Relaxed structures: P-3m1 HfS2(0001) on Fm-3m HfO2(111)

1 cell of HfS2(0001) on 1 of HfO2(111), with [1-210] along [10-1]; the film is strained by −1.9% and −1.9% in the plane and +1.2% along its normal. The learned potential PET-MAD placed the film on the substrate, for up to three pairs of terminations. DFT then relaxed up to 6 Å on each side of the interface, with the rest of the substrate held and the rest of the film rigid, and the same atoms of each slab alone.

The strained slab of P-3m1 HfS2(0001) alone (4 Hf and 8 S atoms), relaxed in r2SCAN+rVV10:
12
Lattice="3.5624 0 0 -1.7812 3.0851 0 0 0 34.56" pbc="T T F"
S 3.547 0.003 6.892
Hf -0.013 2.058 8.361
S 1.767 1.035 9.827
S 3.551 0.014 12.83
Hf -0.011 2.071 14.297
S 1.77 1.042 15.765
S 3.551 0.014 18.788
Hf -0.011 2.071 20.255
S 1.77 1.042 21.723
S 3.555 0.008 24.733
Hf -0.002 2.059 26.199
S 1.776 1.037 27.668
